Relaxed surfaces of GeCa7Zn24O32 (P1)

Miller indices refer to the conventional cell with roughly a = 10.5 Å, b = 10.5 Å, c = 10.4 Å, alpha = 80.6°, beta = 68.5°, gamma = 117.8°. A slab's termination, or an adsorbate's site, needn't be the most stable one. Unless it was free, the lattice is the bulk crystal's, which may come from another functional.

A (001) slab (14 Ca, 2 Ge, 64 O and 48 Zn atoms), relaxed in r2SCAN with the first 63 atoms held:
128
Lattice="10.3543 0 0 -4.7975 9.3011 0 0 0 31.6247" pbc="T T F"
Zn 2.795 1.207 11.892
Zn 5.465 5.714 11.872
O 4.473 4.006 11.963
Ca -1.939 7.095 12.129
O 7.34 5.17 12.234
O 4.75 0.762 12.279
Zn 5.725 2.558 12.304
O 9.329 1.247 12.882
Zn 0.053 2.865 12.971
Zn 2.775 7.337 13.016
O 1.848 5.579 13.142
Ca 5.729 8.796 13.195
Zn 3.114 4.098 13.345
O 4.67 6.85 13.289
O 1.996 2.393 13.358
O -0.914 7.182 14.038
Zn 0.032 8.965 14.008
Zn 7.7 4.637 14.114
O 6.473 3.037 14.154
Ca 7.706 1.195 14.292
O -0.756 4.014 14.434
Zn 0.332 5.754 14.418
O 1.934 8.514 14.356
O 4.233 4.438 15.032
Zn 2.05 1.336 15.125
Zn 5.092 6.256 15.141
O -3.818 8.922 15.207
Ge 5.062 2.795 15.346
O 3.667 0.315 15.403
O 6.999 5.845 15.525
Zn -2.239 7.696 15.476
O 1.239 6.11 16.1
O 8.661 1.291 16.248
Zn -0.663 2.982 16.195
Zn 2.203 7.801 16.197
Ca 2.462 4.363 16.369
O 1.239 2.527 16.495
Zn 5.134 9.114 16.541
O 4.14 7.309 16.585
O 5.908 3.038 17.067
Zn 6.995 4.738 17.198
Zn 4.259 0.11 17.262
O -1.507 7.706 17.298
Zn 7.2 1.471 17.542
O -1.517 4.125 17.574
Ca -0.318 5.981 17.592
O 1.412 8.99 17.661
O 0.465 0.18 18.236
Zn 1.539 1.796 18.325
O 3.184 4.578 18.421
Zn 4.195 6.291 18.354
Zn 4.512 3.122 18.594
O 6.086 5.75 18.639
Ca -3.195 7.679 18.573
O 3.502 1.346 18.701
O 8.045 1.813 19.243
Zn -1.227 3.426 19.41
Zn 1.494 7.927 19.436
O 0.497 6.216 19.636
Ca 9.293 0.11 19.742
O 3.405 7.476 19.732
O 0.72 2.933 19.816
Zn 1.758 4.702 19.776
O 8.234 2.247 7.373
Ca 9.429 0.515 7.615
O 0.134 6.749 7.567
Zn -1.323 3.757 8.028
Zn 1.24 8.18 8.031
Zn 1.168 5.282 8.116
O 3.072 8.432 8.144
O 0.571 3.512 8.205
O 5.366 3.943 8.515
O -2.688 8.293 8.619
Ca 6.487 2.096 8.665
Zn -1.308 6.917 8.881
O 5.126 0.33 9.009
Zn 3.231 0.429 9.1
Zn 6.289 5.43 9.05
O -2.15 5.105 9.176
O 2.446 5.654 9.507
Zn 3.461 7.327 9.693
O 9.924 0.744 9.785
Ca 3.673 3.842 9.81
Zn 0.622 2.415 9.852
Zn -4.001 8.526 10.042
O 2.531 1.934 10.064
O 5.37 6.765 10.146
O -0.346 7.26 10.622
O 7.149 2.319 10.91
Zn 0.739 8.888 10.875
Zn 8.221 3.971 10.95
Zn 8.473 0.857 11.14
Ca 0.934 5.559 11.128
O -0.211 3.639 11.185
O 2.65 8.374 11.262
O -3.053 8.89 11.708
O 5.315 3.405 20.341
Zn 3.577 0.278 20.388
Zn 6.415 5.029 20.416
O -2.239 7.887 20.576
O 0.683 9.148 20.742
O -2.027 4.593 20.817
Ca 6.612 1.769 20.867
Zn -1.013 6.362 20.934
Zn 3.662 6.706 21.531
O 2.578 5.091 21.562
Zn 0.859 2.033 21.668
O -0.099 0.262 21.806
O 2.738 1.394 21.844
O 5.623 6.324 21.801
Ca 3.811 3.352 21.948
Zn -3.642 8.009 21.985
Zn 0.987 8.387 22.565
Zn -1.573 3.734 22.675
O -0.235 6.8 22.719
O 2.869 7.971 22.827
Zn 8.646 0.284 22.852
O 7.742 1.995 22.9
O 0.282 3.395 22.878
Zn 3.271 0.283 23.318
Zn 6.165 5.197 23.281
Ca 1.262 5.257 23.279
O 5.091 0.511 23.727
O 5.113 3.728 23.721
O -2.36 5.239 23.7
O -2.601 8.069 23.663
Zn 6.04 2.115 23.851
Ge -1.439 6.74 24.267

A (1-11) slab (14 Ca, 2 Ge, 64 O and 48 Zn atoms), relaxed in r2SCAN with the first 64 atoms held:
128
Lattice="10.8345 0 0 -0.1299 11.5693 0 0 0 26.874" pbc="T T F"
O 0.502 3.588 10.807
Ca 10.407 5.523 10.866
Zn 2.442 3.644 10.995
Zn 7.701 3.645 11.032
O 3.091 5.566 11.042
Zn 5.132 5.641 10.996
O 8.203 5.557 10.984
Zn 2.199 9.429 11.009
O 0.177 9.516 11.034
Ca 5.008 11.155 10.952
O 2.805 11.322 10.956
O 8.398 11.364 11.045
Zn 10.457 11.38 10.961
Zn 7.983 9.382 11.085
O 5.721 3.779 11.183
O 5.981 9.171 11.157
O 0.522 0.684 12.522
O 5.927 6.749 12.53
Ge 4.996 8.363 12.521
O 8.294 2.61 12.62
Ca 10.515 2.656 12.585
O 2.152 8.355 12.615
Zn 2.461 0.688 12.652
Zn 7.682 0.726 12.652
O 5.693 0.769 12.705
Zn 5.068 2.638 12.657
O 3.017 2.656 12.695
Zn 2.188 6.427 12.669
Zn 7.929 6.564 12.676
Zn -0.066 8.387 12.688
O 8.607 8.43 12.714
O 0.173 6.38 12.765
Ca 4.978 5.509 14.109
O 5.638 9.237 14.12
O 5.855 3.548 14.179
Zn 4.994 11.202 14.222
Ca 10.263 11.23 14.16
Zn 7.797 3.549 14.31
O 2.777 5.436 14.286
O 8.369 5.495 14.337
Zn 2.279 9.324 14.316
Zn 7.655 9.293 14.254
O 8.057 11.234 14.255
O 2.952 11.252 14.326
Zn 2.198 3.553 14.372
Zn 10.42 5.455 14.358
O 0.318 9.322 14.371
O 0.213 3.576 14.535
O 5.843 0.506 15.788
Ca 4.965 2.489 15.819
Zn 2.184 0.599 15.938
O 2.752 2.499 15.948
O 0.356 6.304 15.927
Zn 4.956 8.308 15.859
O 8.074 8.302 15.913
Zn 7.78 0.601 15.966
O 0.209 0.65 16.018
Zn 10.425 2.49 16.042
O 8.389 2.557 15.987
Zn 2.302 6.404 15.962
O 5.55 6.446 15.991
Zn 7.53 6.395 15.969
Ca 10.282 8.264 15.983
O 2.918 8.354 15.986
Ca 10.735 0.038 7.296
Ca 5.207 5.787 7.332
O 0.618 9.651 7.413
O 6.075 3.847 7.505
O 0.341 3.54 7.653
O 8.547 11.244 7.841
Zn 10.498 5.3 7.893
O 3.168 5.429 7.852
O 8.643 5.634 7.924
O 5.672 9.395 7.878
O 3.08 11.446 7.855
Zn 2.347 9.689 8.042
Zn 4.915 11.141 7.96
Zn 2.158 3.889 8.08
Zn 7.826 3.924 8.06
Zn 7.508 9.745 8.138
Ca 10.499 8.556 9.031
O 0.547 6.503 9.096
O 6.005 0.681 9.198
Ca 5.172 2.761 9.161
Zn 7.991 0.741 9.323
O 0.368 0.779 9.329
Zn 10.562 2.616 9.304
Zn 2.509 6.525 9.326
Zn 2.344 0.806 9.4
O 2.958 2.661 9.354
O 8.522 2.695 9.416
O 5.728 6.553 9.352
Zn 7.702 6.6 9.389
O 3.076 8.49 9.402
O 8.287 8.458 9.365
Zn 5.089 8.378 9.451
O 8.259 5.429 17.528
O 5.655 9.146 17.519
Zn 7.593 9.297 17.545
Zn 2.325 3.502 17.631
Zn 7.697 3.543 17.594
O 2.907 5.417 17.629
O 2.619 11.243 17.58
Ca 4.847 11.154 17.611
O 8.298 11.158 17.554
O 5.724 3.582 17.676
Zn 4.953 5.446 17.69
Zn 2.148 9.328 17.663
Zn 10.31 11.268 17.666
O 0.351 3.187 17.764
Ca 10.476 5.288 17.774
O 0.158 9.432 17.801
Zn 2.03 0.919 18.872
Zn 7.726 0.87 18.851
O 8.706 2.469 18.922
Zn 7.476 6.563 18.859
Zn 2.173 6.773 18.896
O 3.133 2.427 19.046
Zn 4.998 2.381 19.014
Zn 10.169 8.242 19.093
O 8.271 8.273 19.108
O 3.034 8.407 19.109
O 0.174 0.782 19.198
O 5.919 0.758 19.25
O 5.687 6.282 19.252
O 0.345 6.688 19.284
Ge 10.486 2.554 19.485
Ca 5.122 8.319 19.516

A (1-10) slab (14 Ca, 2 Ge, 64 O and 48 Zn atoms), relaxed in r2SCAN with the first 63 atoms held:
128
Lattice="10.0952 0 0 4.5353 9.2992 0 0 0 32.0697" pbc="T T F"
Ca 1.785 1.43 11.997
O 10.812 3.362 12.056
Zn 9.201 5.967 12.058
O 8.249 7.778 12.088
Zn 4.817 0.184 12.435
O 3.884 1.927 12.447
O 11.079 6.253 12.408
Zn 12.243 4.692 12.451
Ge 6.511 4.357 13.119
O 8.528 1.355 13.193
O 5.108 6.832 13.186
Zn 14.131 8.775 13.208
Zn 9.526 3.062 13.533
O 8.373 4.721 13.489
Zn 6.825 7.71 13.55
O 1.318 0.115 13.587
Zn 4.07 2.739 14.204
Ca 11.162 7.421 14.209
O 5.592 0.071 14.26
O 3.011 4.484 14.291
O 6.097 3.025 14.354
Zn 7.117 1.301 14.59
Zn 4.091 6.181 14.689
O 13.188 7.932 14.787
Zn 8.643 5.678 15.324
Ca 1.337 1.141 15.438
O 10.275 3.021 15.363
O 7.705 7.492 15.371
O 10.524 5.957 15.645
O 3.459 1.688 15.743
Zn 11.674 4.384 15.725
Zn 8.837 9.184 15.748
Ca 5.953 4.044 16.322
O 7.834 1.219 16.479
O 4.899 5.978 16.492
Zn 13.414 8.752 16.524
O 7.998 4.6 16.828
Zn 6.289 7.362 16.841
Zn 8.971 2.875 16.852
O 5.212 8.986 16.894
Ca 10.747 7.047 17.507
Zn 3.453 2.445 17.567
O 2.436 4.226 17.579
O 9.604 8.952 17.565
Zn 6.441 1.051 17.945
O 5.358 2.666 17.861
Zn 3.611 5.883 17.982
O 12.806 7.658 18.07
Zn 8.139 5.404 18.622
O 9.738 2.651 18.663
O 7.128 7.199 18.688
Ca 0.677 0.703 18.787
O 2.766 1.306 19.022
Zn 11.123 4.031 19.049
O 10.041 5.644 18.969
Zn 8.263 8.863 19.021
Ca 5.385 3.72 19.73
O 7.289 0.869 19.787
O 4.339 5.673 19.806
Zn 12.868 8.42 19.873
Zn 8.408 2.563 20.139
O 7.436 4.337 20.089
Zn 5.839 6.912 20.224
Ca 12.447 7.872 7.294
O 4.04 5.168 7.839
O 6.831 0.284 7.934
O 6.94 3.548 7.915
Zn 5.08 3.617 8.017
O 4.282 8.429 8.08
Zn 7.659 1.885 8.384
Ca 2.461 1.405 8.465
Zn 4.92 6.728 8.51
O 11.577 6.526 8.788
O 11.581 3.258 8.911
O 8.677 8.21 8.924
Zn 9.694 6.638 9.004
Zn 2.512 4.841 9.085
Zn 5.393 0.408 9.231
O 4.452 2.186 9.197
Zn 9.881 0.081 9.801
Ca 7.214 4.585 9.831
O 8.874 1.869 9.925
O 6.077 6.472 9.999
O 1.702 0.305 10.126
Zn 10.178 3.438 10.183
O 9.238 5.223 10.216
Zn 7.297 7.995 10.332
Ca 11.804 7.592 10.79
Zn 4.541 3.073 11.01
O 3.505 4.823 10.957
O 6.201 0.246 11.053
O 13.802 8.239 11.277
Zn 4.652 6.424 11.393
Zn 7.599 1.564 11.479
O 6.533 3.288 11.552
O 4.695 8.72 20.555
Zn 2.921 2.054 20.85
O 1.912 3.808 20.841
O 9.001 8.658 20.832
Ca 10.103 6.7 20.918
Zn 5.826 0.744 21.179
Zn 2.997 5.466 21.2
O 12.224 7.24 21.308
O 4.746 2.375 21.404
O 9.437 1.926 21.899
Zn 7.617 4.918 21.993
O 6.597 6.686 22.006
Ge 0.243 0.344 22.094
O 1.992 0.754 22.333
Zn 10.602 3.616 22.259
Zn 7.717 8.321 22.306
O 9.504 5.189 22.362
O 3.923 5.254 23.022
O 6.679 0.473 23.062
Zn 7.825 2.026 23.109
Zn 4.989 6.822 23.067
Zn 12.223 8.044 23.162
O 14.236 8.549 23.337
Ca 5.053 3.346 23.422
O 7.211 3.745 23.481
O 8.652 7.908 23.914
Zn 2.375 1.904 24.021
O 11.46 3.488 24.026
Zn 5.013 0.22 24.123
Zn 12.39 5.15 24.052
Ca 9.478 5.99 24.406
O 11.537 6.753 24.398
O 4.109 1.769 24.642

A (-111) slab (14 Ca, 2 Ge, 64 O and 48 Zn atoms), relaxed in r2SCAN with the first 64 atoms held:
128
Lattice="10.8345 0 0 0.3435 13.2032 0 0 0 25" pbc="T T F"
O 2.495 1.861 10.536
Ge 5.339 1.954 10.541
Zn 5.458 5.034 10.544
Ca 10.832 5.257 10.537
Ca 10.969 11.694 10.531
Zn 0.278 1.789 10.57
O 8.95 1.764 10.613
O 3.422 5.09 10.609
O 8.62 5.128 10.55
O 8.885 8.384 10.623
Zn 10.935 8.422 10.605
O 3.327 8.458 10.576
Ca 5.548 8.494 10.621
O 3.605 11.694 10.622
Zn 5.643 11.819 10.573
O 8.761 11.765 10.568
O 6.324 3.34 11.314
O 0.662 0.13 11.548
Zn 2.622 0.186 11.548
Zn 7.998 0.247 11.516
O 5.982 0.379 11.457
Zn 8.326 3.417 11.523
O 6.369 10.295 11.507
Zn 2.542 3.494 11.569
O 6.08 6.569 11.591
Zn 8.065 6.731 11.564
Zn 2.83 6.793 11.558
O 0.888 6.924 11.553
Zn 2.734 10.072 11.569
Zn 8.309 10.109 11.567
O 0.521 3.471 11.656
O 0.754 9.925 11.707
Ca 5.351 3.595 13.293
Zn 5.338 0.328 13.424
O 8.645 6.865 13.444
Ca 5.44 10.287 13.443
O 3.295 0.225 13.477
O 8.401 0.296 13.456
Ca 10.607 0.39 13.45
O 8.741 3.508 13.503
O 3.149 3.595 13.459
Zn 10.8 3.592 13.517
O 3.402 6.816 13.505
Zn 5.453 6.794 13.465
Ca 10.845 7.044 13.512
O 8.958 10.112 13.49
O 3.236 10.169 13.48
Zn 11 10.16 13.564
O 6.041 8.411 14.349
O 6.4 11.988 14.337
Zn 2.675 1.924 14.438
O 0.736 2.054 14.43
Zn 2.563 5.208 14.445
O 6.224 5.248 14.354
Zn 8.056 8.507 14.393
Zn 2.741 11.84 14.434
Zn 8.337 11.812 14.436
O 5.906 1.873 14.52
Zn 7.895 1.925 14.476
O 0.583 5.187 14.497
Zn 8.17 5.215 14.455
Zn 2.962 8.504 14.53
O 0.766 11.762 14.487
O 0.96 8.655 14.711
Ca 0.128 3.536 7.363
Ca 5.691 6.814 7.443
Ca 0.44 10.114 7.417
Ca 5.647 0.253 7.546
O 8.453 0.192 7.833
O 3.241 3.487 7.817
O 8.864 3.515 7.789
O 3.595 6.826 7.847
O 8.696 6.809 7.841
O 3.522 0.234 7.857
O 3.322 10.113 7.851
O 9.168 10.116 7.878
Zn 10.334 0.239 8.05
Zn 10.556 6.882 8.071
Zn 5.178 10.155 8.119
Zn 5.045 3.494 8.253
O 0.781 5.333 8.414
O 0.959 11.942 8.443
O 0.547 1.752 8.506
O 6.271 8.63 8.49
Zn 2.606 1.748 8.601
Zn 8.116 5.055 8.635
Zn 2.776 5.267 8.605
Zn 8.275 8.597 8.638
Zn 8.288 11.628 8.647
Zn 2.958 11.935 8.633
Zn 8.248 1.979 8.746
O 6.099 5.035 8.657
O 0.762 8.37 8.71
Zn 2.791 8.351 8.672
O 6.269 11.635 8.677
O 6.204 1.977 8.837
O 9.211 8.535 16.245
O 8.626 1.939 16.319
O 3.224 5.263 16.334
O 3.389 11.778 16.33
O 3.317 1.907 16.407
O 8.891 5.171 16.367
Zn 10.9 5.24 16.427
O 3.602 8.506 16.442
Zn 5.657 8.535 16.422
Ge 11.027 8.609 16.361
Zn 11.048 11.843 16.411
O 9.051 11.893 16.351
Zn 5.386 1.956 16.505
Ca 5.443 5.392 16.468
Ca 5.608 11.953 16.47
Ca 10.802 2.053 16.586
Zn 2.404 0.29 16.946
Zn 7.881 3.602 16.941
Zn 8.278 10.208 16.881
Zn 7.852 0.315 16.998
Zn 2.561 3.585 17.006
Zn 2.613 6.929 17.005
Zn 8.246 6.895 16.965
Zn 2.719 10.139 17.02
O 0.689 7.082 17.088
O 6.475 10.098 17.101
O 0.777 10.041 17.199
O 0.612 0.113 17.333
O 6.09 3.54 17.3
O 6.476 7.081 17.332
O 6.088 0.451 17.459
O 0.798 3.856 17.483
